Relaxed point defects in Li3In3SiTe4Se4 (P2)

Each is one defect in a periodic cell, named by the atoms that it adds and removes. Nearby atoms may have rearranged, and its site needn't be the most stable one. Unless it was free, the lattice is the bulk crystal's, which may come from another functional.

One interstitial Te atom (In12Li12Se16Si4Te17, charge -2), relaxed in r2SCAN+rVV10:
61
Lattice="0.2017 0 12.6827 0.1008 11.319 6.3413 -12.1264 0 6.3387" pbc="T T T"
In -3.031 0.177 3.082
Te -1.644 6.853 4.806
Te -1.366 1.455 4.915
Se -4.095 3.932 5.239
Li 0.101 11.276 6.347
Si -2.801 2.725 6.586
Se -7.638 4.042 7.698
Te -10.637 1.685 7.839
Te -4.384 6.878 7.919
Se -1.401 9.995 7.899
Te -4.529 1.58 8.024
Se -1.318 3.804 7.97
In -8.959 0.018 9.342
Li -9.034 5.173 9.519
Li -2.89 5.174 9.496
In -5.965 8.479 9.506
In -2.967 0.008 9.678
Se -4.462 10.068 10.937
Te -7.388 1.587 10.987
Te -1.483 7.045 11.026
Se -10.598 3.814 11.058
Te -7.551 6.885 11.099
Te -1.293 1.675 11.188
Se -4.286 4.045 11.317
Si -9.108 2.735 12.433
Li -2.537 9.295 12.384
Li -8.942 8.675 12.622
Si -2.857 2.939 12.698
In -12.022 5.316 12.688
In 0.2 5.555 12.685
Li -5.9 11.216 12.713
In -5.731 5.637 12.897
Se -7.813 3.941 13.784
Te -3.892 7.602 13.862
Te -10.55 1.476 14.106
Se -1.462 4.066 14.125
Te -4.485 1.742 14.209
Te -10.269 6.859 14.223
Se -7.363 9.816 14.242
Se -1.175 10.029 14.498
Li -3.08 5.418 15.671
In -11.953 8.48 15.683
In -8.887 0.18 15.932
Te -5.849 5.292 15.854
In -5.868 8.215 15.854
Li -8.627 5.392 16.016
In 0.238 8.479 16.036
Se -10.547 10.043 17.214
Te -7.239 1.745 17.499
Se -4.361 9.805 17.464
Se -10.267 4.068 17.576
Te -7.845 7.587 17.833
In -5.995 5.628 18.793
Si -8.872 2.941 19.003
Li -11.92 11.052 19.034
Li -5.821 11.215 18.986
Li -2.781 8.666 19.087
Li -9.189 9.279 19.311
Te -10.241 7.046 20.682
Se -7.265 10.066 20.754
Se -10.317 10.006 23.808

One interstitial Te atom (In12Li12Se16Si4Te17, charge -1, atomic moments summing to 0.6 μB), loosely relaxed in r2SCAN+rVV10:
61
Lattice="0.2017 0 12.6827 0.1008 11.319 6.3413 -12.1264 0 6.3387" pbc="T T T"
In -3.061 0.191 3.103
Te -1.652 6.934 4.82
Te -1.407 1.554 4.896
Se -4.211 3.937 5.179
In 0.086 5.365 6.343
Li 0.098 11.272 6.335
Si -2.889 2.765 6.573
Te -10.647 1.687 7.831
Se -7.62 3.975 7.759
Se -1.412 3.871 7.922
Se -1.397 10.023 7.942
Te -4.549 1.582 8.038
Te -4.302 6.945 7.992
In -9.021 0.027 9.375
Li -2.896 5.172 9.527
In -5.982 8.521 9.526
Li -9.022 5.112 9.558
In -2.937 0.016 9.658
Te -7.477 1.587 11.042
Se -4.461 10.062 10.992
Se -10.619 3.831 11.094
Te -7.608 6.925 11.089
Te -1.492 7.013 11.061
Te -1.294 1.685 11.176
Se -4.3 3.997 11.277
Li -2.457 9.283 12.349
Si -9.18 2.738 12.504
Si -2.878 2.92 12.693
In -5.792 5.588 12.744
Li -8.983 8.684 12.656
Li -5.919 11.233 12.716
Se -7.806 3.929 13.765
Te -3.931 7.594 13.863
Se -1.449 4.024 14.101
Te -10.641 1.551 14.195
Te -4.514 1.729 14.2
Te -10.285 6.865 14.251
Se -7.401 9.845 14.262
Se -1.161 10.056 14.45
Te -5.608 5.382 15.557
In -11.97 8.49 15.728
Li -2.891 5.337 15.757
In -5.877 8.337 15.844
In -8.907 0.2 15.9
Li -8.61 5.314 15.932
In 0.255 8.502 15.984
Se -10.523 9.994 17.288
Te -7.233 1.762 17.465
Se -4.365 9.844 17.454
Se -10.248 4.042 17.579
Te -7.701 7.348 17.801
Si -8.849 2.928 19.011
In -11.908 5.518 19.018
In -5.858 5.56 18.981
Li -11.904 11.168 19.018
Li -5.851 11.227 18.976
Li -2.775 8.731 19.092
Li -9.099 9.062 19.276
Te -10.233 6.971 20.704
Se -7.276 10.065 20.728
Se -10.31 10.007 23.785

One interstitial Si atom (In12Li12Se16Si5Te16, charge +4), relaxed in r2SCAN+rVV10:
61
Lattice="0.2017 0 12.6827 0.1008 11.319 6.3413 -12.1264 0 6.3387" pbc="T T T"
In -3.13 0.259 3.467
Te -1.504 6.891 4.708
Te -1.34 1.864 4.756
Se -4.429 3.983 4.896
Li -6.003 0.09 6.343
Li 0.089 0.095 6.343
Si -2.956 3.002 6.345
In -6.082 5.451 6.325
Li -2.95 8.382 6.34
Se -7.715 3.987 7.737
Se -1.484 3.981 7.796
Te -4.574 1.858 7.927
Se -1.771 10.132 7.859
Te -10.759 1.829 7.974
Te -4.405 6.902 7.976
In -2.786 0.252 9.218
In -9.021 0.323 9.511
Li -9.021 5.211 9.511
Li -2.801 5.31 9.455
In -6.022 8.553 9.48
Te -7.279 1.826 11.046
Te -7.692 7.038 11.068
Te -1.471 7.075 11.08
Se -4.533 9.997 11.108
Se -4.255 4.128 11.182
Te -1.295 1.621 11.332
Se -10.322 3.984 11.287
In -5.954 5.586 12.629
Li -8.943 8.954 12.58
Si -2.854 0.055 12.685
Si -8.864 2.918 12.689
Si -2.855 3.251 12.681
In -11.956 5.444 12.702
Li -2.853 8.878 12.684
Li -11.788 11.105 12.962
Te -4.417 1.622 14.032
Se -7.385 3.963 14.108
Te -10.503 1.779 14.212
Se -1.457 4.13 14.178
Te -10.161 7.011 14.176
Te -4.239 7.073 14.286
Se -1.176 9.995 14.261
Se -7.445 10.172 14.262
In -6.387 8.229 15.503
In -8.919 0.229 15.857
Li -8.916 5.09 15.851
Li -2.912 5.305 15.911
In -11.456 8.233 16.198
Se -10.399 10.175 17.441
Te -7.331 1.779 17.496
Te -7.679 7.01 17.531
Se -3.937 10.13 17.514
Se -10.446 3.964 17.595
Li -6.051 11.112 18.755
Si -8.969 2.92 19.017
In -11.88 5.586 19.071
Li -8.899 8.957 19.123
Te -10.147 7.039 20.634
Se -7.256 10.108 20.676
In -11.817 8.549 22.228
Se -10.386 10.109 23.716

One interstitial Si atom (In12Li12Se16Si5Te16, charge +3, atomic moments summing to 0.6 μB), relaxed in r2SCAN+rVV10:
61
Lattice="0.2017 0 12.6827 0.1008 11.319 6.3413 -12.1264 0 6.3387" pbc="T T T"
In -3.065 0.18 3.443
Te -1.523 6.907 4.7
Te -1.333 1.828 4.774
Se -4.415 3.987 4.9
Li -6.029 0.057 6.348
Si -2.958 2.979 6.343
In -6.074 5.478 6.315
Li -2.952 8.418 6.342
Se -7.684 3.99 7.736
Se -1.497 3.986 7.784
Te -4.581 1.824 7.914
Se -1.604 10.049 7.924
Te -10.72 1.817 7.951
Te -4.386 6.91 7.982
In -2.849 0.178 9.243
In -9.021 0.277 9.514
Li -9.02 5.203 9.51
Li -2.851 5.256 9.476
In -6.03 8.546 9.48
Te -7.319 1.82 11.071
Te -7.691 7.035 11.082
Te -1.522 7.049 11.063
Se -4.526 9.979 11.104
Te -1.319 1.651 11.247
Se -4.302 4.118 11.231
Se -10.353 3.991 11.287
Si -2.856 0.017 12.684
Li -12.01 0.063 12.679
Si -8.902 2.93 12.698
Si -2.856 3.213 12.681
In -11.964 5.478 12.71
In -5.965 5.621 12.696
Li -2.854 8.831 12.683
Li -8.93 8.904 12.656
Li -11.833 11.207 12.85
Te -4.39 1.651 14.119
Se -7.446 3.992 14.122
Se -1.411 4.117 14.131
Te -10.524 1.765 14.228
Te -10.253 7.051 14.232
Te -4.19 7.053 14.306
Se -1.185 9.981 14.262
Se -7.386 10.131 14.329
In -6.032 8.477 15.76
In -8.918 0.21 15.853
Li -8.916 5.182 15.852
Li -2.861 5.257 15.888
In -11.812 8.48 15.95
Se -4.106 10.048 17.447
Se -10.455 10.132 17.38
Te -7.311 1.762 17.482
Te -7.589 7.049 17.481
Se -10.386 3.99 17.58
Li -6.004 11.21 18.855
Si -8.934 2.928 19.009
In -11.871 5.618 19.006
Li -8.91 8.906 19.051
Te -10.147 7.033 20.62
Se -7.287 10.071 20.655
In -11.808 8.546 22.222
Se -10.349 10.07 23.731

One interstitial In atom (In13Li12Se16Si4Te16, charge +3), loosely relaxed in r2SCAN+rVV10:
61
Lattice="0.2017 0 12.6827 0.1008 11.319 6.3413 -12.1264 0 6.3387" pbc="T T T"
In -2.842 0.03 3.244
Te -1.328 1.838 4.683
Se -4.405 4.221 4.808
Te -7.616 1.437 4.95
Si -2.966 2.904 6.246
Se -1.602 4.063 7.637
Se -7.563 4.011 7.717
Te -4.577 1.822 7.832
Te -10.649 1.782 7.937
Te -4.275 7.039 7.918
Se -1.302 9.994 7.947
In -2.889 0.231 9.419
Li -8.965 5.182 9.504
Li -2.937 5.186 9.485
In -5.954 8.57 9.498
In -9.004 0.225 9.571
Te -1.498 6.99 11.026
Se -4.409 10.02 11.04
Te -1.25 1.786 11.059
Te -7.627 7.038 11.079
Te -7.324 1.824 11.163
Se -4.335 4.009 11.273
Se -10.298 4.068 11.356
Si -2.782 3.019 12.594
In -5.781 5.718 12.637
Li -2.758 8.828 12.637
Li -12.008 0.115 12.667
Si -8.934 2.908 12.746
In -12.012 5.591 12.671
Li -8.946 8.863 12.683
Li -5.746 11.186 12.8
Te -4.284 1.427 14.041
Se -1.397 3.996 14.085
Se -7.49 4.226 14.185
Te -10.567 1.839 14.31
Te -10.28 7.055 14.254
Te -4.115 7.1 14.311
Se -7.402 10.094 14.337
Se -1.234 10.102 14.259
In -9.064 0.034 15.757
In -5.849 2.866 15.832
Li -2.653 5.332 15.788
In -5.837 8.648 15.832
In 0.212 8.578 15.813
Li -9.029 5.343 15.911
In -11.907 8.578 15.877
Se -4.286 10.097 17.336
Te -7.567 7.11 17.366
Te -1.417 7.056 17.436
Se -10.452 10.099 17.423
Se -10.299 4.003 17.594
Li -5.958 11.175 18.865
Li -11.919 0.055 19.008
In -11.915 5.576 19.01
In -5.911 5.714 19.038
Li -8.934 8.818 19.043
Li -2.751 8.868 19.006
Si -8.918 3.02 19.084
Se -7.294 10.026 20.642
Te -10.204 6.988 20.656
Se -10.396 9.998 23.742

One interstitial In atom (In13Li12Se16Si4Te16, charge +1), relaxed in r2SCAN+rVV10:
61
Lattice="0.2017 0 12.6827 0.1008 11.319 6.3413 -12.1264 0 6.3387" pbc="T T T"
In -2.994 0.183 3.301
Te -1.315 1.75 4.844
Se -4.092 4.179 5.186
In 0.1 5.601 6.341
Li -5.918 0.034 6.438
In -5.988 5.616 6.421
Si -2.757 2.917 6.556
Se -7.612 3.999 7.716
Te -10.659 1.746 7.848
Se -1.325 4.043 7.92
Te -4.488 1.799 7.984
Te -4.253 7.055 8.016
Se -1.391 10.103 8.032
In -9.026 0.163 9.451
Li -9.034 5.207 9.457
In -5.96 8.63 9.51
In 0.14 8.604 9.517
In -2.897 0.16 9.567
Li -2.89 5.205 9.558
Te -7.435 1.804 11.034
Te -7.667 7.053 11
Se -10.598 4.045 11.099
Te -1.509 7.024 11.09
Se -4.459 10.046 11.108
Te -1.262 1.743 11.168
Se -4.309 3.996 11.302
Si -9.165 2.922 12.464
Li -6.009 0.036 12.577
In -5.933 5.616 12.595
Li -8.943 8.892 12.611
Si -2.839 2.954 12.705
In 0.202 5.54 12.683
Li -2.836 8.817 12.704
Li -12.023 11.295 12.68
Se -7.826 4.179 13.833
Se -1.418 4.022 14.132
Te -4.421 1.623 14.2
Te -10.602 1.751 14.176
Te -10.309 7.129 14.232
Te -4.208 7.023 14.273
Se -7.362 10.044 14.284
Se -1.291 10.046 14.332
In -8.923 0.183 15.718
In -5.855 3.872 15.847
Li -9.024 5.325 15.812
Li -2.696 5.323 15.889
In -5.861 8.596 15.851
Te -7.515 7.023 17.428
Se -10.429 10.048 17.372
Se -4.361 10.045 17.417
Te -7.301 1.626 17.5
Te -1.416 7.13 17.47
Se -10.305 4.024 17.567
Si -8.882 2.961 18.994
Li -8.884 8.818 19
Li -11.922 11.255 19.023
Li -2.778 8.896 19.09
Te -10.217 7.027 20.612
Se -7.26 10.045 20.593
In -11.857 8.608 22.19
Se -10.325 10.107 23.672

One interstitial In atom (In13Li12Se16Si4Te16, charge +2, atomic moments summing to 0.6 μB), loosely relaxed in r2SCAN+rVV10:
61
Lattice="0.2017 0 12.6827 0.1008 11.319 6.3413 -12.1264 0 6.3387" pbc="T T T"
In -2.929 0.13 3.304
Te -1.323 1.829 4.774
Te -7.566 1.522 4.903
Se -4.213 4.255 5.052
In 0.1 5.632 6.34
Si -2.852 2.945 6.429
In -6.059 5.672 6.418
Se -7.598 4.002 7.737
Se -1.44 4.072 7.809
Te -10.663 1.761 7.899
Te -4.526 1.834 7.926
Te -4.272 7.069 7.983
Se -1.367 10.072 8.012
In -9.019 0.197 9.52
In -2.902 0.193 9.499
Li -9.013 5.212 9.484
Li -2.908 5.215 9.533
In -5.963 8.63 9.507
Te -7.653 7.069 11.033
Te -7.397 1.839 11.096
Te -1.255 1.758 11.118
Te -1.507 7.019 11.071
Se -4.441 10.042 11.098
Se -10.483 4.073 11.211
Se -4.32 4 11.281
Si -9.072 2.948 12.593
In -5.863 5.672 12.593
Li -8.943 8.902 12.643
Li -12.023 0.047 12.683
Si -2.811 2.985 12.651
Li -2.829 8.792 12.709
Li -5.776 11.286 12.818
Se -7.708 4.26 13.964
Te -4.357 1.525 14.121
Se -1.405 4.006 14.11
Te -10.598 1.831 14.25
Te -10.306 7.131 14.243
Te -4.187 7.007 14.325
Se -7.382 10.069 14.324
Se -1.278 10.078 14.288
In -8.993 0.13 15.716
In -5.86 3.325 15.848
Li -9.086 5.327 15.841
In 0.245 8.615 15.823
Li -2.638 5.326 15.855
In -11.961 8.615 15.88
In -5.863 8.605 15.851
Te -7.542 7.008 17.377
Se -10.442 10.083 17.416
Se -4.34 10.067 17.378
Te -1.416 7.131 17.453
Se -10.315 4.006 17.589
Li -5.94 11.291 18.884
Li -11.923 0.01 19.022
In -11.923 5.563 19.02
Li -8.893 8.795 18.995
Si -8.908 2.991 19.05
Li -2.776 8.902 19.057
Te -10.212 7.02 20.629
Se -7.279 10.046 20.6
Se -10.352 10.073 23.693

Se in place of one Li atom (In12Li11Se17Si4Te16, charge -1), loosely relaxed in r2SCAN+rVV10:
60
Lattice="0.2017 0 12.6827 0.1008 11.319 6.3413 -12.1264 0 6.3387" pbc="T T T"
Li -0.057 0.128 0.132
In -3.027 0.147 3.197
Te -1.338 1.738 4.761
Se -4.296 4.082 4.894
Si -2.921 2.942 6.316
In -5.981 5.509 6.352
Se -1.5 4.027 7.736
Se -7.717 4.218 7.779
Te -10.615 1.815 7.919
Te -4.546 1.762 7.852
Te -4.289 7.041 7.947
Se -1.392 10.02 7.993
In -2.923 0.129 9.424
In -9 0.178 9.449
Li -2.951 5.182 9.52
In -5.994 8.487 9.62
Te -7.648 6.786 11.017
Te -1.359 1.664 11.109
Te -1.467 6.958 11.085
Se -4.401 9.966 11.102
Te -7.375 1.62 11.176
Se -4.419 3.933 11.219
Se -10.237 4.023 11.282
Se -10.48 10.269 11.3
In 0.088 5.195 12.527
Si -3.067 2.754 12.61
In -11.938 5.468 12.63
Li -8.881 8.715 12.603
Si -8.94 2.877 12.736
In -5.935 5.493 12.726
Li -2.806 8.73 12.717
Li -5.882 11.295 12.667
Li 0.201 11.272 12.672
Se -1.661 3.834 13.979
Te -4.571 1.556 14.234
Te -10.562 1.672 14.244
Se -7.485 3.909 14.174
Te -4.148 6.937 14.302
Te -10.271 6.986 14.27
Se -7.365 10.012 14.266
Se -1.228 9.982 14.329
Li -8.867 5.232 15.842
In -11.96 8.528 15.803
In -5.836 8.54 15.788
Li -2.584 5.281 15.87
In -8.882 0.282 15.967
Se -4.329 9.999 17.336
Se -10.479 10.057 17.307
Te -7.483 7.021 17.403
Te -1.261 7.121 17.447
Te -7.172 1.818 17.522
Se -10.249 3.889 17.484
Li -8.765 8.992 18.814
Si -8.805 3.006 19.047
Li -2.743 8.823 19.014
Li -5.865 11.133 19.027
Se -7.327 10.022 20.787
Te -9.652 7.552 20.94
Se -11.003 5.415 21.157
In -11.684 8.8 22.341

Se in place of one Li atom (In12Li11Se17Si4Te16, charge -3), relaxed in r2SCAN+rVV10:
60
Lattice="0.2017 0 12.6827 0.1008 11.319 6.3413 -12.1264 0 6.3387" pbc="T T T"
In -3.058 0.188 3.139
Te -1.354 1.714 4.754
Se -4.393 4.065 4.814
Si -2.97 2.957 6.234
Li -5.926 0.019 6.25
Se -1.549 4.114 7.579
Se -7.481 3.992 7.717
Te -4.522 1.791 7.846
Se -1.524 10.033 7.83
Te -10.611 1.852 7.869
Te -4.238 7 7.933
In 0.096 8.582 9.239
In -9.021 0.18 9.396
In -2.934 0.147 9.486
Li -2.859 5.195 9.471
Li -8.756 5.02 9.603
In -5.757 8.611 9.641
Te -1.23 1.776 11.009
Te -1.399 6.961 10.994
Te -7.538 7.014 11.053
Se -10.293 3.933 11.206
Se -4.282 3.983 11.182
Se -4.167 9.966 11.231
Se -10.526 10.077 11.245
Te -7.496 1.344 11.437
In -11.989 5.542 12.449
Si -2.841 2.896 12.617
In -5.877 5.456 12.643
Li 0.156 0.076 12.707
Li -2.663 8.644 12.741
Li -8.939 8.772 12.688
Si -9.038 2.874 12.793
Li -11.794 0.062 12.896
Te -4.436 1.543 13.978
Se -1.437 4.014 14.016
Se -7.478 4 14.082
Te -10.307 6.919 14.191
Se -7.328 10.059 14.211
Te -4.205 6.946 14.29
Se -1.324 10.039 14.314
Te -10.68 2.224 14.521
In -9.018 0.132 15.758
In -5.838 8.603 15.806
Li -8.802 5.322 15.855
Li -2.653 5.288 15.872
Se -10.592 10.058 17.06
Te -1.27 7.188 17.278
Te -7.297 1.719 17.428
Se -4.467 10.153 17.361
Se -10.175 4.074 17.583
Te -7.569 7.255 17.552
Li -2.864 8.81 18.872
Si -8.773 2.961 18.996
In -11.861 5.49 19.003
In -5.788 5.614 18.956
Li -7.715 9.866 18.987
Se -9.851 9.986 20.196
Te -10.216 6.512 20.862
Se -6.495 10.571 21.073
In -11.5 8.752 21.963

Se in place of one Li atom (In12Li11Se17Si4Te16, charge +2, atomic moments summing to 0.6 μB), loosely relaxed in r2SCAN+rVV10:
60
Lattice="0.2017 0 12.6827 0.1008 11.319 6.3413 -12.1264 0 6.3387" pbc="T T T"
In -3.1 0.263 3.354
Te -1.368 1.801 4.843
Se -4.396 4.01 4.99
Li -6.022 0.019 6.42
Si -2.955 2.96 6.415
In -6.048 5.539 6.359
In 0.098 5.53 6.351
Se -7.681 3.998 7.776
Se -1.509 4.036 7.827
Te -10.682 1.732 7.907
Te -4.327 7.022 7.949
Te -4.573 1.797 7.966
Se -1.544 10.026 8.155
In -3.011 0.062 9.442
In -8.968 0.122 9.52
Li -9.021 5.258 9.517
Li -2.922 5.284 9.506
In -5.956 8.6 9.523
Te -1.245 1.723 11.023
Te -7.371 1.779 11.072
Te -7.599 7.003 11.073
Te -1.516 7.021 11.077
Se -4.497 10.041 11.134
Se -10.435 4.032 11.208
Se -4.18 3.938 11.273
Li -5.915 0.007 12.626
Si -8.978 2.964 12.61
Li -12.011 0.023 12.677
In -5.869 5.511 12.665
Li -8.938 8.819 12.682
Li -2.885 8.785 12.686
Si -2.828 2.937 12.802
Se -7.528 4.002 14.039
Se -1.333 3.979 14.138
Te -4.452 1.722 14.247
Te -10.569 1.821 14.201
Te -10.312 7.043 14.257
Te -4.163 6.956 14.297
Se -7.371 9.993 14.316
Se -1.292 10.042 14.267
In -8.764 0.368 15.681
In 0.145 8.474 15.75
Li -8.936 5.19 15.804
Li -2.796 5.156 15.891
In -5.87 8.492 15.851
In -11.94 8.575 15.889
Te -7.565 6.972 17.414
Se -4.347 9.977 17.399
Se -10.442 10.061 17.404
Te -7.239 1.762 17.504
Te -1.445 7.012 17.455
Se -10.336 3.982 17.581
Se 0.052 11.01 18.627
Si -8.874 2.953 18.995
In -11.917 5.545 18.993
Li -8.862 8.819 18.997
Li -2.769 8.821 19.05
Te -10.195 7.006 20.597
Se -7.262 10.038 20.618
Se -10.269 10.044 23.483

Se in place of one Li atom (In12Li11Se17Si4Te16, charge -2, atomic moments summing to 0.6 μB), relaxed in r2SCAN+rVV10:
60
Lattice="0.2017 0 12.6827 0.1008 11.319 6.3413 -12.1264 0 6.3387" pbc="T T T"
In -3.039 0.195 3.134
Te -1.338 1.71 4.757
Se -4.358 4.062 4.849
Li -5.906 0.041 6.268
Si -2.941 2.941 6.268
Se -1.478 4.036 7.634
Se -7.544 4.055 7.703
Se -1.495 10.052 7.826
Te -4.542 1.832 7.866
Te -10.612 1.883 7.86
Te -4.205 6.979 7.946
In 0.102 8.584 9.243
In -8.991 0.205 9.349
In -2.99 0.204 9.541
Li -8.858 5.153 9.538
Li -2.83 5.163 9.476
In -5.724 8.581 9.651
Te -1.226 1.794 11.026
Te -1.426 6.995 10.985
Te -7.529 7.012 11.054
Se -10.31 3.941 11.194
Se -4.26 4.001 11.216
Se -4.171 9.989 11.219
Se -10.516 10.053 11.278
Te -7.44 1.359 11.375
In -11.979 5.511 12.512
Si -2.811 2.928 12.646
Li 0.173 0.106 12.713
Si -8.99 2.853 12.717
In -5.884 5.455 12.66
Li -8.92 8.731 12.713
Li -2.697 8.658 12.752
Te -4.415 1.604 14.022
Se -1.38 4.05 14.031
Se -7.507 3.976 14.078
Te -10.296 6.903 14.218
Se -7.313 10.059 14.188
Te -4.209 6.947 14.302
Te -10.594 1.911 14.383
Se -1.39 10.058 14.372
In -8.882 0.002 15.843
In -5.829 8.623 15.805
Li -8.762 5.335 15.879
Li -2.68 5.261 15.852
Se -10.528 10.05 17.035
Te -1.321 7.115 17.349
Te -7.271 1.743 17.431
Se -4.494 10.166 17.398
Se -10.201 4.064 17.53
Te -7.545 7.253 17.543
In -11.856 5.525 18.947
Li -2.885 8.836 18.912
Li -7.782 9.876 18.902
Si -8.789 2.98 18.968
In -5.767 5.62 18.964
Li -11.831 11.237 19.089
Se -9.935 9.933 20.234
Te -10.206 6.809 20.714
Se -6.515 10.493 21.011
In -11.697 8.759 22.127

Se in place of one Si atom (In12Li12Se17Si3Te16, charge +2), relaxed in r2SCAN+rVV10:
60
Lattice="0.2017 0 12.6827 0.1008 11.319 6.3413 -12.1264 0 6.3387" pbc="T T T"
In -3.007 0.124 3.171
Te -1.247 1.66 4.701
Se -4.283 4.034 4.824
Si -2.829 2.985 6.235
In -5.913 5.547 6.246
Se -9.068 2.772 6.339
Te -4.415 1.698 7.731
Se -7.423 3.861 7.734
Se -1.45 4.014 7.712
Te -4.26 6.964 7.944
Se -1.395 9.998 7.969
Te -10.903 1.836 8.186
In -2.907 0.16 9.512
Li -8.893 5.121 9.495
Li -2.903 5.125 9.511
In -5.937 8.554 9.484
In 0.124 8.553 9.537
In -9.102 0.18 9.617
Te -7.651 7.034 11.03
Te -7.396 1.798 11.1
Te -1.55 6.963 11.078
Se -4.414 9.995 11.055
Te -1.397 1.699 11.293
Se -4.358 4.016 11.309
Se -10.39 4.073 11.268
Li -5.965 11.299 12.61
Si -8.967 2.986 12.679
In -11.98 5.607 12.679
In -5.956 5.609 12.68
Li -8.966 8.809 12.681
Li -2.792 8.845 12.707
Li -11.966 11.301 12.75
Si -2.983 2.984 12.789
In 0.103 5.544 12.773
Se -7.546 4.073 14.09
Se -1.527 4.034 14.196
Te -4.568 1.657 14.323
Te -10.537 1.795 14.257
Te -10.284 7.033 14.33
Te -4.258 7.111 14.262
Se -7.489 10.134 14.318
Se -1.216 10.054 14.352
In -8.835 0.181 15.744
In -5.963 8.618 15.828
Li -9.044 5.12 15.863
Li -2.804 5.449 15.851
Te -7.03 1.838 17.174
Te -7.554 6.925 17.397
Te -1.352 7.108 17.444
Se -4.393 10.052 17.355
Se -10.475 9.974 17.455
Se -10.514 3.854 17.624
Li -8.869 8.717 19.025
Li -2.812 8.845 18.998
Li -5.877 11.313 18.95
Li -11.858 11.31 19.09
Te -10.184 6.923 20.648
Se -7.258 9.978 20.588
In -11.775 8.617 22.217
Se -10.243 10.131 23.726

Se in place of one Si atom (In12Li12Se17Si3Te16, charge +1, atomic moments summing to 0.6 μB), relaxed in r2SCAN+rVV10:
60
Lattice="0.2017 0 12.6827 0.1008 11.319 6.3413 -12.1264 0 6.3387" pbc="T T T"
In -3.006 0.145 3.172
Te -1.293 1.689 4.738
Se -4.295 4.022 4.869
Se -9.07 2.807 6.338
Si -2.869 2.932 6.288
In -5.927 5.533 6.277
Se -1.466 3.997 7.73
Te -4.471 1.713 7.812
Se -7.462 3.931 7.783
Te -4.262 6.972 7.95
Se -1.385 10.003 7.977
Te -10.909 1.817 8.163
In -2.905 0.156 9.51
Li -2.904 5.124 9.507
Li -8.945 5.152 9.506
In -5.945 8.557 9.481
In 0.134 8.56 9.539
In -9.117 0.192 9.59
Te -7.644 7.03 11.043
Se -4.428 10.001 11.045
Te -7.401 1.778 11.101
Te -1.552 6.973 11.069
Te -1.34 1.711 11.211
Se -4.342 4 11.288
Se -10.398 4.06 11.276
Li -5.946 0.001 12.635
Li -5.938 11.317 12.624
Li -11.988 0.002 12.727
Si -2.941 2.935 12.732
Si -8.965 2.974 12.68
In 0.114 5.534 12.741
In -12.004 5.582 12.689
In -5.932 5.584 12.668
Li -8.968 8.821 12.682
Li -2.811 8.834 12.69
Li -11.998 11.317 12.738
Se -1.514 4.022 14.15
Se -7.534 4.063 14.085
Te -4.513 1.688 14.284
Te -10.531 1.781 14.257
Te -10.295 7.029 14.317
Te -4.246 7.09 14.269
Se -1.228 10.039 14.341
Se -7.474 10.13 14.322
In -8.818 0.193 15.771
In -5.95 8.617 15.83
Li -8.989 5.152 15.854
Li -2.803 5.385 15.852
Te -7.021 1.817 17.196
Te -7.537 6.938 17.405
Te -1.363 7.091 17.44
Se -4.38 10.038 17.364
Se -10.466 9.978 17.456
Se -10.476 3.932 17.576
Li -8.871 8.715 19.026
Li -2.798 8.834 19.017
Te -10.205 6.937 20.642
Se -7.27 9.978 20.588
In -11.788 8.619 22.217
Se -10.259 10.131 23.723

Se in place of one In atom (In11Li12Se17Si4Te16, charge +3), loosely relaxed in r2SCAN+rVV10:
60
Lattice="0.2017 0 12.6827 0.1008 11.319 6.3413 -12.1264 0 6.3387" pbc="T T T"
In -2.861 0.103 3.249
Te -1.301 1.803 4.77
Se -4.444 3.987 4.953
Li 0.101 0.038 6.343
Si -2.945 2.92 6.324
In 0.101 5.511 6.338
Li 0.099 11.305 6.34
In -5.933 5.566 6.422
Si -8.936 2.923 6.753
Se -1.518 3.998 7.738
Te -4.544 1.723 7.853
Te -10.709 1.749 8.005
Se -7.451 4.03 8.001
Te -4.206 7.057 8.006
Se -1.334 9.958 8.015
In -2.892 0.145 9.417
Li -9.092 5.212 9.513
Li -2.828 5.209 9.505
In -5.966 8.56 9.513
In -9.04 0.142 9.599
Te -1.218 1.751 11.011
Se -4.477 4.028 11.014
Te -7.724 7.058 11.02
Se -4.454 10.075 11.023
Te -7.386 1.715 11.164
Te -1.408 6.952 11.228
Se -10.406 3.998 11.276
Si -2.991 2.921 12.264
In -5.995 5.563 12.594
Si -8.981 2.918 12.691
Se 0.202 5.531 12.683
Li -9.008 8.807 12.708
Li -2.912 8.855 12.707
Li -5.848 11.213 12.782
Se -1.944 3.753 14.121
Se -7.48 3.982 14.062
Te -4.277 7.042 14.199
Se -1.263 10.017 14.242
Te -10.617 1.799 14.251
Te -10.287 6.955 14.289
Se -7.453 10.047 14.334
Te -4.113 2.132 14.435
In -9.061 0.104 15.775
Li -8.704 5.339 15.806
In 0.146 8.531 15.828
Li -3.013 5.338 15.889
In -11.872 8.527 15.878
In -5.865 8.607 15.851
Te -7.607 2.136 17.267
Te -1.442 6.956 17.415
Se -4.27 10.043 17.365
Te -7.455 7.044 17.504
Se -10.465 10.017 17.461
Se -9.777 3.754 17.576
Li -5.869 11.214 18.923
Li -2.718 8.806 19.001
Li -8.811 8.856 18.999
Te -10.321 6.955 20.478
Se -7.27 10.077 20.682
Se -10.389 9.958 23.69
